Relaxed surfaces of K2ZnV2O7 (P42/mnm)

Miller indices refer to the conventional cell with roughly a = 8.4 Å, c = 11.3 Å. A slab's termination, or an adsorbate's site, needn't be the most stable one. Unless it was free, the lattice is the bulk crystal's, which may come from another functional.

A (001) slab (8 K, 28 O, 8 V and 4 Zn atoms), relaxed in r2SCAN+U:
48
Lattice="8.3436 0 0 0 8.3436 0 0 0 26.9202" pbc="T T F"
K 2.745 2.743 8.165
K 7.184 0.981 8.269
O 1.156 1.288 9.41
O 7.074 7.081 9.395
O 4.832 1.54 9.537
O 6.98 3.268 9.611
O 4.315 4.301 9.556
O 1.567 4.736 9.565
O 3.309 6.975 9.599
V 5.4 3.037 10.206
V 3.021 5.415 10.187
Zn 4.163 0.024 10.627
Zn 0.056 4.152 10.631
V 7.12 7.094 11.023
V 1.17 1.187 11.064
O 8.33 8.305 11.633
O 2.705 0.779 11.684
O 7.579 5.572 11.662
O 5.614 7.602 11.67
O 0.711 2.673 11.756
O 5.354 3.02 11.846
O 3.027 5.379 11.833
K 6.836 1.509 13.46
K 2.962 2.963 13.454
K 5.382 5.381 13.467
K 1.508 6.835 13.46
O 5.317 2.964 15.087
O 2.99 5.324 15.074
O 7.633 5.67 15.164
O 5.639 7.564 15.236
O 0.014 0.039 15.287
O 2.73 0.741 15.25
O 0.764 2.771 15.258
V 1.224 1.25 15.898
V 7.174 7.157 15.856
Zn 8.288 4.192 16.289
Zn 4.181 8.319 16.293
V 5.323 2.929 16.733
V 2.944 5.306 16.714
O 5.035 1.369 17.322
O 1.363 5.076 17.309
O 6.777 3.607 17.356
O 4.029 4.042 17.364
O 3.512 6.803 17.383
O 1.27 1.262 17.526
O 7.187 7.056 17.51
K 1.16 7.363 18.651
K 5.599 5.6 18.755

A (001) slab (8 K, 28 O, 8 V and 4 Zn atoms), relaxed in r2SCAN+U with the first 17 atoms held:
48
Lattice="8.3436 0 0 0 8.3436 0 0 0 25.301" pbc="T T F"
Zn 4.172 0 10.62
Zn 0 4.172 10.62
V 1.187 1.187 11.043
V 7.157 7.157 11.043
O 0 0 11.705
O 2.714 0.748 11.671
O 0.748 2.714 11.671
O 7.596 5.629 11.671
O 5.629 7.596 11.671
O 5.337 3.006 11.841
O 3.006 5.337 11.841
K 6.825 1.519 13.46
K 2.955 2.955 13.46
K 5.389 5.389 13.46
K 1.519 6.825 13.46
O 5.337 3.006 15.079
O 3.006 5.337 15.079
K 7.116 1.228 8.146
K 2.673 2.673 8.063
K 5.671 5.671 8.063
K 1.228 7.116 8.146
O 1.144 1.144 9.356
O 7.199 7.199 9.356
O 4.879 1.467 9.517
O 6.877 3.465 9.517
O 4.172 4.172 9.545
O 1.467 4.879 9.517
O 3.465 6.877 9.517
V 5.355 2.989 10.223
V 2.989 5.355 10.223
O 2.745 0.728 15.045
O 0.728 2.745 15.045
O 7.615 5.598 15.045
O 5.598 7.615 15.045
O 0 0 15.09
V 1.209 1.209 15.729
V 7.135 7.135 15.729
Zn 4.172 0 16.212
Zn 0 4.172 16.212
V 5.36 2.984 16.739
V 2.984 5.36 16.739
O 4.961 1.4 17.194
O 6.944 3.383 17.194
O 1.4 4.961 17.194
O 3.383 6.944 17.194
O 1.282 1.282 17.311
O 4.172 4.172 17.332
O 7.062 7.062 17.311

A (101) slab (16 K, 56 O, 16 V and 8 Zn atoms), relaxed in r2SCAN+U:
96
Lattice="8.3436 0 0 0 14.095 0 0 0 28.971" pbc="T T F"
O 6.887 1.758 7.713
O 5.628 8.806 7.713
O 7.566 4.413 8.022
O 4.95 11.46 8.022
K 5.545 6.238 8.542
K 6.97 13.285 8.542
V 6.985 3.036 8.722
V 5.53 10.083 8.722
O 5.433 3.426 9.484
O 7.082 10.473 9.484
K 1.347 5.08 9.638
K 2.825 12.128 9.638
O 1.082 0.112 9.75
O 3.089 7.16 9.75
Zn 4.285 2.065 9.932
Zn 8.23 9.113 9.932
O 4.848 0.232 9.982
O 7.668 7.279 9.982
O 8.156 2.639 10.094
O 4.36 9.686 10.094
V 1.057 1.494 10.63
O 2.559 2.359 10.569
V 3.115 8.541 10.63
O 1.613 9.407 10.569
O 5.697 6.136 11.605
V 7.226 6.866 11.591
O 6.819 13.184 11.605
V 5.29 13.914 11.591
O 0.07 5.627 12.125
O 4.102 12.674 12.125
O 0.703 1.164 12.277
O 3.469 8.212 12.277
K 6.923 3.292 12.428
K 5.593 10.34 12.428
O 5.232 1.179 12.529
O 7.283 8.226 12.529
O 2.777 5.182 12.831
Zn 4.202 6.493 12.799
O 1.395 12.229 12.831
Zn 8.313 13.54 12.799
K 2.907 2.449 13.509
V 1.234 5.455 13.5
K 1.265 9.496 13.509
V 2.938 12.503 13.5
O 0.767 4.054 14.361
O 1.196 6.801 14.444
O 3.405 11.101 14.361
O 2.976 13.849 14.444
O 5.368 3.741 14.527
O 7.148 10.789 14.527
O 4.939 6.488 14.61
O 7.577 13.536 14.61
K 5.437 1.046 15.462
V 5.406 5.087 15.471
K 7.079 8.093 15.462
V 7.109 12.135 15.471
O 6.949 5.361 16.14
O 5.567 12.408 16.14
Zn 0.031 4.049 16.172
Zn 4.141 11.097 16.172
O 3.112 2.316 16.442
O 1.06 9.364 16.442
K 1.421 0.203 16.543
K 2.751 7.25 16.543
O 7.641 2.33 16.694
O 4.874 9.378 16.694
O 4.241 4.916 16.846
O 8.274 11.963 16.846
V 3.054 3.676 17.38
O 1.525 4.406 17.366
V 1.118 10.724 17.38
O 2.647 11.453 17.366
V 7.286 2.001 18.341
V 5.229 9.048 18.341
O 5.785 1.136 18.402
O 6.73 8.183 18.402
O 0.188 0.856 18.877
O 3.984 7.904 18.877
Zn 4.058 1.43 19.039
O 3.496 3.263 18.989
Zn 0.114 8.477 19.039
O 0.676 10.311 18.989
O 7.261 3.383 19.221
O 5.254 10.43 19.221
K 5.518 5.462 19.333
K 6.997 12.509 19.333
O 2.91 0.069 19.487
O 1.262 7.117 19.487
V 1.358 0.459 20.249
V 2.814 7.507 20.249
K 1.373 4.304 20.429
K 2.798 11.352 20.429
O 3.394 6.13 20.949
O 0.778 13.177 20.949
O 1.456 1.737 21.258
O 2.716 8.784 21.258
